Relaxed structures: Pbam PbZrO3(001) on Fddd SrN6(001)

1 cell of PbZrO3(001) on 2 of SrN6(001), with [100] along [100]; the film is strained by +3.8% and −2.0% in the plane and −0.1% along its normal. The learned potential PET-MAD placed the film on the substrate, for up to three pairs of terminations. DFT then relaxed up to 6 Å on each side of the interface, with the rest of the substrate held and the rest of the film rigid, and the same atoms of each slab alone.

The interface (84 N, 72 O, 24 Pb, 14 Sr and 24 Zr atoms), relaxed in r2SCAN+rVV10:
218
Lattice="6.1049 0 0 0 11.5673 0 0 0 57.6" pbc="T T F"
N 0.957 1.886 6.586
N 1.51 2.918 6.577
N 2.063 3.95 6.551
N 4.009 7.67 6.586
N 4.562 8.702 6.577
N 5.115 9.733 6.551
Sr 6.098 0.013 8.004
Sr 3.046 5.797 8.004
N 2.15 0.743 9.413
N 4.575 2.893 9.423
N 3.69 3.658 9.424
N 0.901 5.036 9.413
N 6.104 5.781 9.432
N 5.202 6.527 9.413
N 1.522 8.677 9.423
N 0.637 9.442 9.424
N 3.953 10.819 9.413
N 3.051 11.564 9.432
N 5.458 2.128 9.455
N 2.406 7.911 9.455
Sr 1.526 2.892 10.898
Sr 4.579 8.676 10.898
N 0 0 12.35
N 3.69 2.12 12.332
N 4.579 2.892 12.349
N 5.467 3.663 12.332
N 3.053 5.784 12.35
N 0.638 7.904 12.332
N 1.526 8.675 12.349
N 2.415 9.447 12.332
N 0.889 0.771 12.367
N 2.164 5.012 12.367
N 3.941 6.555 12.367
N 5.216 10.796 12.367
Sr 3.053 0 13.801
Sr 0 5.784 13.801
N 5.216 0.771 15.235
N 3.941 5.012 15.235
N 2.164 6.555 15.235
N 0.889 10.796 15.235
N 0 0 15.252
N 2.415 2.12 15.27
N 1.526 2.892 15.253
N 0.638 3.663 15.27
N 3.053 5.784 15.252
N 5.467 7.904 15.27
N 4.579 8.675 15.253
N 3.69 9.447 15.27
Sr 4.579 2.892 16.704
Sr 1.526 8.675 16.704
N 0.638 2.12 18.138
N 2.415 3.663 18.138
N 3.69 7.904 18.138
N 5.467 9.447 18.138
N 3.053 0 18.156
N 3.941 0.771 18.172
N 1.526 2.892 18.155
N 5.216 5.012 18.172
N 0 5.784 18.156
N 0.889 6.555 18.172
N 4.579 8.675 18.155
N 2.164 10.796 18.172
Sr 0 0 19.606
Sr 3.053 5.784 19.606
N 2.164 0.771 21.04
N 0.889 5.012 21.04
N 5.216 6.555 21.04
N 3.941 10.796 21.04
N 3.053 0 21.057
N 5.467 2.12 21.075
N 4.579 2.892 21.058
N 3.69 3.663 21.075
N 0 5.784 21.057
N 2.415 7.904 21.075
N 1.526 8.675 21.058
N 0.638 9.447 21.075
Sr 1.502 2.888 22.512
Sr 4.621 8.688 22.538
N 3.711 2.057 23.777
N 2.128 5.112 23.814
N 4.558 2.858 23.893
N 3.048 5.824 23.915
N 1.619 8.694 23.936
N 2.485 9.48 23.883
N 5.41 3.658 23.991
N 3.965 6.549 24.037
N 0.747 7.914 23.962
N 6.087 0.054 24.097
N 0.881 0.807 24.142
N 5.192 10.868 24.072
Sr 6.081 5.824 25.45
Sr 3 11.54 25.524
N 2.661 3.299 26.445
N 1.695 3.961 26.432
N 5.017 8.532 26.353
N 5.973 9.206 26.362
N 0.826 9.882 26.388
N 3.622 2.637 26.49
O 5.92 6.108 27.904
O 2.824 0.294 27.965
O 5.831 0.37 28.437
O 2.872 6.128 28.416
Zr 4.352 1.759 28.633
Zr 4.356 7.526 28.573
Zr 1.277 10.605 28.633
Zr 1.303 4.814 28.661
O 2.976 9.057 28.816
O 5.715 3.297 28.882
O 6.015 9.021 28.992
O 2.676 3.245 29.062
Pb 4.487 4.556 30.524
O 4.626 7.239 30.536
Pb 4.183 10.314 30.469
O 4.057 1.432 30.575
Pb 1.475 1.99 30.598
O 0.992 5.098 30.594
Pb 1.121 7.794 30.554
O 1.591 10.83 30.581
O 2.651 3.174 32.36
O 5.708 3.351 32.367
O 6.049 8.947 32.357
O 2.994 9.139 32.368
Zr 4.409 1.775 32.628
Zr 1.345 4.76 32.636
Zr 4.298 7.572 32.615
Zr 1.249 10.531 32.634
O 5.871 0.363 32.821
O 2.834 6.151 32.813
O 2.816 0.378 32.968
O 5.873 6.159 32.967
Pb 1.663 1.823 34.668
O 4.17 2.155 34.67
O 1.119 4.379 34.67
Pb 4.715 4.714 34.668
Pb 0.927 7.601 34.67
O 4.522 7.945 34.67
O 1.469 10.159 34.67
Pb 3.978 10.502 34.672
O 2.816 0.378 36.374
O 5.87 6.157 36.373
O 5.865 0.369 36.551
O 2.817 6.163 36.553
Zr 4.415 1.8 36.713
Zr 1.363 4.735 36.713
Zr 4.277 7.583 36.713
Zr 1.223 10.519 36.712
O 2.65 3.157 36.944
O 5.702 3.378 36.945
O 6.046 8.937 36.945
O 2.994 9.166 36.945
O 4.039 1.522 38.762
Pb 1.62 1.9 38.762
Pb 4.675 4.635 38.763
O 0.986 5.013 38.763
O 4.654 7.304 38.763
Pb 0.969 7.687 38.763
Pb 4.021 10.418 38.76
O 1.6 10.798 38.762
O 2.646 3.153 40.582
O 5.697 3.382 40.584
O 6.048 8.936 40.581
O 2.995 9.166 40.579
Zr 4.415 1.798 40.812
Zr 1.364 4.737 40.812
Zr 4.277 7.584 40.812
Zr 1.226 10.519 40.812
O 5.867 0.37 40.972
O 2.82 6.161 40.975
O 2.816 0.378 41.153
O 5.873 6.159 41.152
Pb 1.663 1.823 42.853
O 4.17 2.155 42.855
O 1.119 4.379 42.855
Pb 4.715 4.714 42.853
Pb 0.927 7.601 42.855
O 4.522 7.945 42.855
O 1.469 10.159 42.855
Pb 3.978 10.502 42.857
O 2.816 0.378 44.559
O 5.87 6.157 44.558
O 5.865 0.369 44.736
O 2.817 6.163 44.738
Zr 4.415 1.8 44.898
Zr 1.363 4.735 44.898
Zr 4.277 7.583 44.898
Zr 1.223 10.519 44.897
O 2.65 3.157 45.129
O 5.702 3.378 45.13
O 6.046 8.937 45.13
O 2.994 9.166 45.13
Pb 1.647 1.923 46.942
Pb 4.703 4.617 46.941
Pb 0.945 7.702 46.933
Pb 3.995 10.404 46.931
O 4.028 1.584 46.954
O 0.979 4.95 46.953
O 4.666 7.382 46.957
O 1.609 10.717 46.957
O 2.503 3.078 48.827
O 5.559 3.451 48.821
O 0.12 8.824 48.849
O 3.172 9.274 48.844
Zr 4.402 1.755 49.034
Zr 1.347 4.78 49.034
Zr 4.288 7.536 49.038
Zr 1.237 10.566 49.038
O 5.849 0.351 49.181
O 2.794 6.184 49.183
O 2.798 0.394 49.323
O 5.848 6.136 49.323
Pb 1.843 2.045 51.018
O 4.099 2.321 50.993
O 1.042 4.216 50.994
Pb 4.896 4.491 51.025
Pb 0.762 7.837 51.004
O 4.597 8.091 50.997
O 1.547 10.01 50.998
Pb 3.812 10.265 51.004

The strained slab of Pbam PbZrO3(001) alone (72 O, 24 Pb and 24 Zr atoms), relaxed in r2SCAN+rVV10:
120
Lattice="6.1049 0 0 0 11.5673 0 0 0 35.84" pbc="T T F"
O 2.834 0.407 6.515
O 5.916 0.347 6.638
O 5.869 6.137 6.647
O 2.903 6.14 6.696
Zr 4.413 1.641 6.904
Zr 1.328 4.841 6.912
Zr 4.366 7.602 6.928
Zr 1.351 10.604 6.922
O 5.826 3.281 6.997
O 6.027 9.008 7.043
O 2.943 9.101 7.033
O 2.817 3.272 7.087
Pb 4.463 4.601 8.401
Pb 1.57 2.03 8.734
O 4.172 1.485 8.842
O 1.197 4.976 8.837
Pb 1.049 7.787 8.781
O 4.555 7.397 8.856
Pb 4.132 10.338 8.908
O 1.563 10.792 8.858
O 2.684 3.161 10.638
O 6.053 8.965 10.627
O 5.782 3.349 10.688
O 3.006 9.161 10.666
Zr 4.437 1.858 10.91
Zr 1.349 4.722 10.913
Zr 4.28 7.544 10.943
Zr 1.233 10.554 10.94
O 5.851 0.358 11.086
O 2.811 6.175 11.133
O 2.835 0.386 11.249
O 5.892 6.167 11.248
Pb 1.681 1.831 12.949
Pb 4.734 4.722 12.949
O 4.189 2.163 12.951
O 1.138 4.387 12.951
Pb 0.946 7.609 12.951
O 4.54 7.953 12.951
O 1.488 10.167 12.951
Pb 3.997 10.51 12.953
O 2.835 0.386 14.655
O 5.889 6.165 14.654
O 5.884 0.377 14.832
O 2.836 6.171 14.834
Zr 4.434 1.808 14.994
Zr 1.382 4.743 14.994
Zr 4.296 7.591 14.994
Zr 1.242 10.527 14.993
O 2.669 3.165 15.225
O 5.721 3.386 15.226
O 6.064 8.945 15.226
O 3.013 9.174 15.226
O 4.058 1.53 17.043
Pb 1.639 1.908 17.043
Pb 4.694 4.643 17.043
O 1.005 5.021 17.044
O 4.672 7.312 17.044
Pb 0.988 7.695 17.044
Pb 4.04 10.426 17.041
O 1.619 10.806 17.043
O 2.665 3.161 18.863
O 5.716 3.39 18.865
O 6.067 8.944 18.862
O 3.014 9.175 18.86
Zr 4.434 1.806 19.093
Zr 1.383 4.745 19.093
Zr 4.296 7.592 19.093
Zr 1.245 10.527 19.093
O 5.886 0.378 19.252
O 2.839 6.169 19.256
O 2.835 0.386 19.434
O 5.892 6.167 19.433
Pb 1.681 1.831 21.134
O 4.189 2.163 21.136
O 1.138 4.387 21.136
Pb 4.734 4.722 21.134
Pb 0.946 7.609 21.136
O 4.54 7.953 21.136
O 1.488 10.167 21.136
Pb 3.997 10.51 21.138
O 2.835 0.386 22.84
O 5.889 6.165 22.839
O 5.884 0.377 23.017
O 2.836 6.171 23.019
Zr 4.434 1.808 23.179
Zr 1.382 4.743 23.179
Zr 4.296 7.591 23.179
Zr 1.242 10.527 23.178
O 2.669 3.165 23.41
O 5.721 3.386 23.411
O 6.064 8.945 23.411
O 3.013 9.174 23.411
O 4.047 1.592 25.234
Pb 1.666 1.931 25.223
Pb 4.722 4.625 25.222
O 0.998 4.958 25.234
O 4.685 7.39 25.238
Pb 0.964 7.71 25.213
Pb 4.014 10.412 25.211
O 1.628 10.725 25.238
O 2.522 3.086 27.108
O 5.578 3.459 27.101
O 0.139 8.832 27.13
O 3.191 9.282 27.125
Zr 4.421 1.763 27.315
Zr 1.365 4.788 27.315
Zr 4.307 7.544 27.319
Zr 1.256 10.574 27.319
O 5.868 0.359 27.462
O 2.813 6.192 27.464
O 2.817 0.402 27.604
O 5.867 6.144 27.604
Pb 1.862 2.053 29.299
O 4.118 2.329 29.274
O 1.061 4.224 29.275
Pb 4.915 4.499 29.306
Pb 0.781 7.845 29.285
O 4.616 8.099 29.278
O 1.565 10.018 29.279
Pb 3.831 10.274 29.284

The interface (84 N, 72 O, 24 Pb, 14 Sr and 24 Zr atoms), relaxed in r2SCAN+rVV10:
218
Lattice="6.1049 0 0 0 11.5673 0 0 0 60.48" pbc="T T F"
N 2.063 3.95 7.94
N 5.115 9.733 7.94
N 0.957 1.886 7.975
N 1.51 2.918 7.966
N 4.009 7.67 7.975
N 4.562 8.702 7.966
Sr 6.098 0.013 9.393
Sr 3.046 5.797 9.393
N 2.15 0.743 10.802
N 5.458 2.128 10.844
N 4.575 2.893 10.812
N 3.69 3.658 10.813
N 0.901 5.036 10.801
N 6.104 5.781 10.821
N 5.202 6.527 10.802
N 2.406 7.911 10.844
N 1.522 8.677 10.812
N 0.637 9.442 10.813
N 3.953 10.819 10.801
N 3.051 11.564 10.821
Sr 1.526 2.892 12.286
Sr 4.579 8.676 12.286
N 0 0 13.739
N 3.69 2.12 13.721
N 4.579 2.892 13.738
N 5.467 3.663 13.721
N 3.053 5.784 13.739
N 0.638 7.904 13.721
N 1.526 8.675 13.738
N 2.415 9.447 13.721
N 0.889 0.771 13.756
N 2.164 5.012 13.756
N 3.941 6.555 13.756
N 5.216 10.796 13.756
Sr 3.053 0 15.19
Sr 0 5.784 15.19
N 0 0 16.64
N 5.216 0.771 16.624
N 1.526 2.892 16.642
N 3.941 5.012 16.624
N 3.053 5.784 16.64
N 2.164 6.555 16.624
N 4.579 8.675 16.642
N 0.889 10.796 16.624
N 2.415 2.12 16.659
N 0.638 3.663 16.659
N 5.467 7.904 16.659
N 3.69 9.447 16.659
Sr 4.579 2.892 18.092
Sr 1.526 8.675 18.092
N 3.053 0 19.544
N 0.638 2.12 19.526
N 1.526 2.892 19.543
N 2.415 3.663 19.526
N 0 5.784 19.544
N 3.69 7.904 19.526
N 4.579 8.675 19.543
N 5.467 9.447 19.526
N 3.941 0.771 19.561
N 5.216 5.012 19.561
N 0.889 6.555 19.561
N 2.164 10.796 19.561
Sr 0 0 20.995
Sr 3.053 5.784 20.995
N 3.053 0 22.446
N 2.164 0.771 22.429
N 4.579 2.892 22.447
N 0.889 5.012 22.429
N 0 5.784 22.446
N 5.216 6.555 22.429
N 1.526 8.675 22.447
N 3.941 10.796 22.429
N 5.467 2.12 22.464
N 3.69 3.663 22.464
N 2.415 7.904 22.464
N 0.638 9.447 22.464
Sr 1.485 2.879 23.928
Sr 4.603 8.676 23.899
N 3.975 6.451 25.2
N 2.399 9.5 25.173
N 3.623 2.08 25.273
N 4.489 2.866 25.326
N 3.053 5.741 25.302
N 1.549 8.702 25.284
N 5.361 3.647 25.352
N 2.135 5.018 25.426
N 0.694 7.905 25.377
N 0.92 0.697 25.46
N 5.234 10.755 25.523
N 0.026 11.51 25.482
Sr 0.011 5.739 26.834
Sr 3.116 0.008 26.899
N 5.291 1.685 27.79
N 0.141 2.366 27.766
N 1.093 3.046 27.753
N 4.386 7.605 27.828
N 3.415 8.26 27.848
N 2.451 8.916 27.897
O 0.191 5.465 29.284
O 3.284 11.264 29.337
O 3.218 5.504 29.842
O 0.3 11.278 29.881
Zr 4.72 1.024 30.029
Zr 1.784 4.082 29.963
Zr 1.718 9.843 30.029
Zr 4.901 6.811 30.058
O 3.138 2.519 30.166
O 0.373 8.29 30.245
O 0.099 2.57 30.403
O 3.421 8.341 30.47
Pb 1.585 1.257 31.792
O 1.526 4.341 31.93
Pb 1.949 7.012 31.866
O 4.63 0.737 31.974
Pb 4.995 3.817 31.994
O 4.985 6.463 31.988
Pb 4.614 9.627 32.03
O 2.016 10.152 31.971
O 0.166 2.535 33.629
O 3.353 8.31 33.633
O 3.229 2.507 33.843
O 0.292 8.286 33.826
Zr 4.734 1.08 34.031
Zr 1.791 3.976 34.009
Zr 4.892 6.854 34.035
Zr 1.72 9.768 34.024
O 3.151 5.495 34.233
O 0.358 11.273 34.244
O 0.105 5.316 34.351
O 3.425 11.096 34.351
Pb 1.435 0.979 36.062
O 5.119 1.359 36.064
O 1.453 3.65 36.064
Pb 5.139 4.029 36.063
Pb 2.09 6.763 36.064
O 4.505 7.141 36.065
O 2.068 9.433 36.065
Pb 4.489 9.815 36.065
O 0.06 5.282 37.884
O 3.111 5.511 37.886
O 3.462 11.064 37.883
O 0.409 11.295 37.881
Zr 4.745 1.08 38.114
Zr 1.829 3.926 38.114
Zr 4.883 6.865 38.113
Zr 1.691 9.712 38.114
O 3.282 2.499 38.273
O 0.235 8.289 38.277
O 0.23 2.506 38.455
O 3.287 8.287 38.454
O 4.988 0.72 40.157
Pb 1.393 1.063 40.159
Pb 5.182 3.951 40.155
O 1.584 4.283 40.157
O 4.638 6.507 40.157
Pb 2.129 6.843 40.155
Pb 4.446 9.729 40.157
O 1.936 10.073 40.157
O 0.23 2.506 41.861
O 3.284 8.285 41.86
O 3.28 2.498 42.038
O 0.232 8.291 42.04
Zr 4.742 1.08 42.199
Zr 1.829 3.929 42.2
Zr 4.882 6.864 42.2
Zr 1.692 9.711 42.2
O 0.064 5.286 42.431
O 3.116 5.506 42.432
O 3.46 11.065 42.432
O 0.409 11.294 42.432
Pb 1.435 0.979 44.247
O 5.119 1.359 44.249
O 1.453 3.65 44.249
Pb 5.139 4.029 44.248
Pb 2.09 6.763 44.25
O 2.068 9.433 44.25
Pb 4.489 9.815 44.25
O 4.505 7.141 44.25
O 0.06 5.282 46.069
O 3.111 5.511 46.071
O 3.462 11.064 46.068
O 0.409 11.295 46.066
Zr 4.745 1.08 46.299
Zr 1.829 3.926 46.299
Zr 4.883 6.865 46.299
Zr 1.691 9.712 46.299
O 3.282 2.499 46.459
O 0.235 8.289 46.462
O 0.23 2.506 46.64
O 3.287 8.287 46.639
O 4.975 0.709 48.346
Pb 1.378 1.068 48.329
Pb 5.19 3.949 48.318
O 1.602 4.29 48.346
O 4.656 6.5 48.346
Pb 2.137 6.851 48.315
Pb 4.432 9.728 48.329
O 1.924 10.081 48.345
O 0.219 2.511 49.892
O 3.274 8.277 49.891
O 3.274 2.489 50.311
O 0.227 8.296 50.307
Zr 4.763 1.081 50.402
Zr 1.805 3.926 50.403
Zr 4.858 6.867 50.402
Zr 1.711 9.709 50.402
O 6.041 5.196 50.684
O 2.99 5.593 50.689
O 3.608 10.953 50.678
O 0.555 11.401 50.678
O 5.235 1.58 52.362
O 1.329 3.414 52.36
O 4.384 7.383 52.36
O 2.179 9.208 52.362
Pb 1.307 1.108 52.512
Pb 5.259 3.892 52.496
Pb 2.212 6.895 52.5
Pb 4.354 9.687 52.52

The strained slab of Pbam PbZrO3(001) alone (72 O, 24 Pb and 24 Zr atoms), relaxed in r2SCAN+rVV10:
120
Lattice="6.1049 0 0 0 11.5673 0 0 0 36" pbc="T T F"
O 3.312 11.139 6.554
O 0.26 11.189 6.559
O 3.442 2.548 6.808
O 0.244 5.336 6.815
O 3.297 5.424 6.817
O 0.392 8.213 6.808
Zr 4.793 0.865 6.907
Zr 1.824 3.817 6.925
Zr 4.88 6.946 6.926
Zr 1.743 9.897 6.908
O 0.239 2.49 6.965
O 3.293 8.27 6.966
Pb 4.889 3.936 8.241
Pb 1.844 6.827 8.243
O 4.908 0.773 8.87
O 1.83 4.001 8.851
O 4.883 6.758 8.851
O 1.86 9.989 8.871
Pb 1.415 1.119 9.15
Pb 4.47 9.644 9.154
O 0.181 2.51 10.633
O 3.234 8.25 10.633
Zr 4.699 1.155 10.945
O 3.102 2.355 10.866
Zr 1.75 3.979 10.934
Zr 4.804 6.783 10.934
O 0.051 8.405 10.865
Zr 1.648 9.607 10.946
O 3.555 10.982 11.064
O 0.502 11.345 11.062
O 0.144 5.355 11.223
O 3.197 5.405 11.222
Pb 1.423 0.963 12.98
O 5.106 1.343 12.982
O 1.44 3.635 12.982
Pb 5.126 4.013 12.981
Pb 2.077 6.748 12.982
O 4.493 7.126 12.983
O 2.055 9.417 12.982
Pb 4.476 9.8 12.983
O 0.048 5.266 14.802
O 3.099 5.495 14.803
O 3.449 11.049 14.801
O 0.396 11.279 14.799
Zr 4.732 1.065 15.032
Zr 1.817 3.911 15.032
Zr 4.87 6.849 15.031
Zr 1.678 9.697 15.032
O 3.269 2.483 15.191
O 0.222 8.274 15.195
O 0.217 2.49 15.373
O 3.275 8.272 15.372
O 4.976 0.705 17.075
Pb 1.38 1.048 17.076
Pb 5.169 3.935 17.073
O 1.572 4.268 17.075
O 4.626 6.492 17.075
Pb 2.117 6.827 17.073
Pb 4.433 9.713 17.075
O 1.923 10.058 17.075
O 0.218 2.491 18.779
O 3.272 8.27 18.778
O 3.267 2.482 18.956
O 0.219 8.275 18.958
Zr 4.73 1.065 19.117
Zr 1.817 3.913 19.118
Zr 4.87 6.848 19.118
Zr 1.679 9.696 19.118
O 0.051 5.27 19.348
O 3.447 11.05 19.35
O 0.396 11.279 19.35
O 3.104 5.491 19.35
Pb 1.423 0.963 21.165
O 5.106 1.343 21.167
O 1.44 3.635 21.167
Pb 5.126 4.013 21.166
Pb 2.077 6.748 21.167
O 4.493 7.126 21.168
O 2.055 9.417 21.168
Pb 4.476 9.8 21.168
O 0.048 5.266 22.987
O 3.099 5.495 22.989
O 3.449 11.049 22.986
O 0.396 11.279 22.984
Zr 4.732 1.065 23.217
Zr 1.817 3.911 23.217
Zr 4.87 6.849 23.216
Zr 1.678 9.697 23.217
O 3.269 2.483 23.376
O 0.222 8.274 23.38
O 0.217 2.49 23.558
O 3.275 8.272 23.557
Pb 1.365 1.052 25.247
Pb 5.177 3.933 25.235
Pb 2.124 6.836 25.233
Pb 4.419 9.712 25.247
O 4.963 0.694 25.263
O 1.589 4.274 25.264
O 4.644 6.485 25.263
O 1.912 10.065 25.263
O 0.206 2.496 26.81
O 3.261 8.262 26.809
O 3.261 2.473 27.229
O 0.214 8.28 27.224
Zr 4.75 1.065 27.32
Zr 1.792 3.91 27.321
Zr 4.845 6.851 27.32
Zr 1.698 9.694 27.319
O 6.028 5.18 27.602
O 2.977 5.577 27.607
O 3.596 10.938 27.596
O 0.542 11.385 27.595
O 5.222 1.564 29.28
O 1.316 3.398 29.277
O 4.371 7.368 29.278
O 2.167 9.193 29.28
Pb 1.294 1.092 29.43
Pb 5.246 3.876 29.414
Pb 2.199 6.879 29.418
Pb 4.342 9.671 29.438

The interface (84 N, 72 O, 24 Pb, 14 Sr and 24 Zr atoms), relaxed in r2SCAN+rVV10:
218
Lattice="6.1049 0 0 0 11.5673 0 0 0 60.48" pbc="T T F"
N 4.201 0.14 7.663
N 4.939 5.602 7.657
N 6.096 5.762 7.662
N 1.149 5.923 7.663
N 1.886 11.385 7.657
N 3.044 11.546 7.662
Sr 6.099 0.007 9.273
Sr 3.046 5.791 9.273
N 5.502 2.186 10.603
N 4.577 2.9 10.585
N 3.651 3.614 10.598
N 2.45 7.97 10.603
N 1.524 8.684 10.585
N 0.599 9.397 10.598
N 3.05 0.005 10.714
N 2.157 0.76 10.696
N 0.892 5.034 10.708
N 6.103 5.788 10.714
N 5.21 6.544 10.696
N 3.944 10.818 10.708
Sr 1.524 2.894 12.151
Sr 4.577 8.678 12.151
N 0 0 13.594
N 0.889 0.771 13.611
N 3.69 2.12 13.576
N 4.579 2.892 13.592
N 5.467 3.663 13.576
N 2.164 5.012 13.611
N 3.053 5.784 13.594
N 3.941 6.555 13.611
N 0.638 7.904 13.576
N 1.526 8.675 13.592
N 2.415 9.447 13.576
N 5.216 10.796 13.611
Sr 3.053 0 15.044
Sr 0 5.784 15.044
N 0 0 16.495
N 5.216 0.771 16.478
N 2.415 2.12 16.513
N 1.526 2.892 16.496
N 0.638 3.663 16.513
N 3.941 5.012 16.478
N 3.053 5.784 16.495
N 2.164 6.555 16.478
N 5.467 7.904 16.513
N 4.579 8.675 16.496
N 3.69 9.447 16.513
N 0.889 10.796 16.478
Sr 4.579 2.892 17.947
Sr 1.526 8.675 17.947
N 3.053 0 19.399
N 3.941 0.771 19.416
N 0.638 2.12 19.381
N 1.526 2.892 19.398
N 2.415 3.663 19.381
N 5.216 5.012 19.416
N 0 5.784 19.399
N 0.889 6.555 19.416
N 3.69 7.904 19.381
N 4.579 8.675 19.398
N 5.467 9.447 19.381
N 2.164 10.796 19.416
Sr 0 0 20.85
Sr 3.053 5.784 20.85
N 3.053 0 22.301
N 2.164 0.771 22.284
N 5.467 2.12 22.319
N 4.579 2.892 22.302
N 3.69 3.663 22.319
N 0.889 5.012 22.284
N 0 5.784 22.301
N 5.216 6.555 22.284
N 2.415 7.904 22.319
N 1.526 8.675 22.302
N 0.638 9.447 22.319
N 3.941 10.796 22.284
Sr 1.537 2.921 23.764
Sr 4.56 8.626 23.768
N 0.938 0.653 24.979
N 5.128 10.873 24.998
N 6.085 11.547 24.984
N 2.097 5.096 25.15
N 3.063 5.76 25.118
N 4.028 6.424 25.131
N 3.648 2.214 25.365
N 4.613 2.882 25.405
N 5.574 3.546 25.424
N 0.522 7.969 25.431
N 1.48 8.638 25.411
N 2.443 9.311 25.373
Sr 3.023 11.554 26.529
Sr 0.035 5.739 26.95
N 3.854 4.939 27.836
N 3.074 5.809 27.845
N 2.289 6.676 27.832
N 6.093 0.107 27.99
N 1.03 0.632 28.01
N 5.052 11.144 28.011
O 0.012 5.869 29.49
O 0.002 2.928 29.754
O 3.114 2.959 29.979
O 3.025 8.709 29.972
O 0.094 8.83 29.978
Zr 4.659 4.321 30.112
Zr 1.473 7.253 30.103
O 2.932 0.008 30.238
Zr 1.592 1.697 30.191
Zr 4.545 10.07 30.204
O 3.102 5.84 30.487
O 6.056 0.063 30.606
Pb 1.542 10.229 31.672
Pb 4.24 7.093 32.044
Pb 4.895 1.345 32.104
O 4.969 4.39 32.085
O 1.48 7.346 32.098
O 4.43 9.926 32.149
O 1.298 1.897 32.15
Pb 1.532 4.516 32.403
O 5.968 0.17 33.929
O 3.213 5.955 33.873
O 2.975 0.032 34.014
O 0.24 5.682 34.114
Zr 1.608 1.471 34.186
O 2.964 3.08 34.217
Zr 4.57 4.383 34.191
Zr 1.413 7.38 34.211
Zr 4.602 10.175 34.187
O 6.055 8.729 34.442
O 6.086 2.953 34.526
O 3.029 8.739 34.527
O 1.332 1.173 36.229
Pb 4.928 1.508 36.227
Pb 1.14 4.395 36.229
O 4.734 4.739 36.229
O 1.682 6.953 36.229
Pb 4.191 7.296 36.231
Pb 1.875 10.184 36.227
O 4.383 10.517 36.229
O 6.083 2.951 37.932
O 3.029 8.739 37.934
O 3.03 2.957 38.112
O 6.078 8.731 38.11
Zr 1.576 1.529 38.272
Zr 4.49 4.377 38.272
Zr 1.436 7.313 38.271
Zr 4.628 10.162 38.272
O 5.915 0.172 38.504
O 0.153 5.731 38.504
O 3.207 5.96 38.504
O 2.863 11.519 38.503
Pb 4.888 1.429 40.322
O 1.199 1.807 40.322
O 4.866 4.099 40.322
Pb 1.182 4.481 40.322
Pb 4.234 7.212 40.319
O 1.813 7.592 40.321
O 4.252 9.883 40.321
Pb 1.833 10.262 40.321
O 5.91 0.176 42.143
O 0.156 5.73 42.14
O 3.208 5.961 42.138
O 2.859 11.515 42.141
Zr 1.576 1.531 42.371
Zr 4.49 4.378 42.371
Zr 1.438 7.313 42.371
Zr 4.628 10.159 42.371
O 3.033 2.955 42.534
O 6.08 8.732 42.531
O 6.086 2.953 42.711
O 3.029 8.739 42.712
O 1.332 1.173 44.414
Pb 4.928 1.508 44.412
Pb 1.14 4.395 44.414
O 4.734 4.739 44.414
O 1.682 6.953 44.414
Pb 4.191 7.296 44.416
Pb 1.875 10.184 44.413
O 4.383 10.517 44.414
O 6.083 2.951 46.117
O 3.029 8.739 46.119
O 3.03 2.957 46.298
O 6.078 8.731 46.295
Zr 1.576 1.529 46.457
Zr 4.49 4.377 46.457
Zr 1.436 7.313 46.456
Zr 4.628 10.162 46.457
O 5.915 0.172 46.69
O 0.153 5.731 46.689
O 3.207 5.96 46.689
O 2.863 11.519 46.688
Pb 4.916 1.411 48.5
O 1.192 1.745 48.513
O 4.878 4.177 48.516
Pb 1.158 4.497 48.492
Pb 4.208 7.198 48.49
O 1.822 7.511 48.516
O 4.241 9.945 48.513
Pb 1.86 10.284 48.501
O 5.772 0.246 50.38
O 0.333 5.619 50.409
O 3.385 6.068 50.403
O 2.716 11.44 50.386
Zr 1.559 1.574 50.594
Zr 4.501 4.33 50.597
Zr 1.45 7.36 50.597
Zr 4.615 10.116 50.593
O 3.007 2.978 50.742
O 6.062 8.712 50.74
O 6.061 2.93 50.882
O 3.011 8.756 50.882
O 1.255 1.01 52.554
Pb 5.109 1.285 52.584
Pb 0.975 4.631 52.563
O 4.81 4.886 52.556
O 1.759 6.805 52.557
Pb 4.025 7.06 52.563
Pb 2.056 10.406 52.577
O 4.311 10.682 52.552
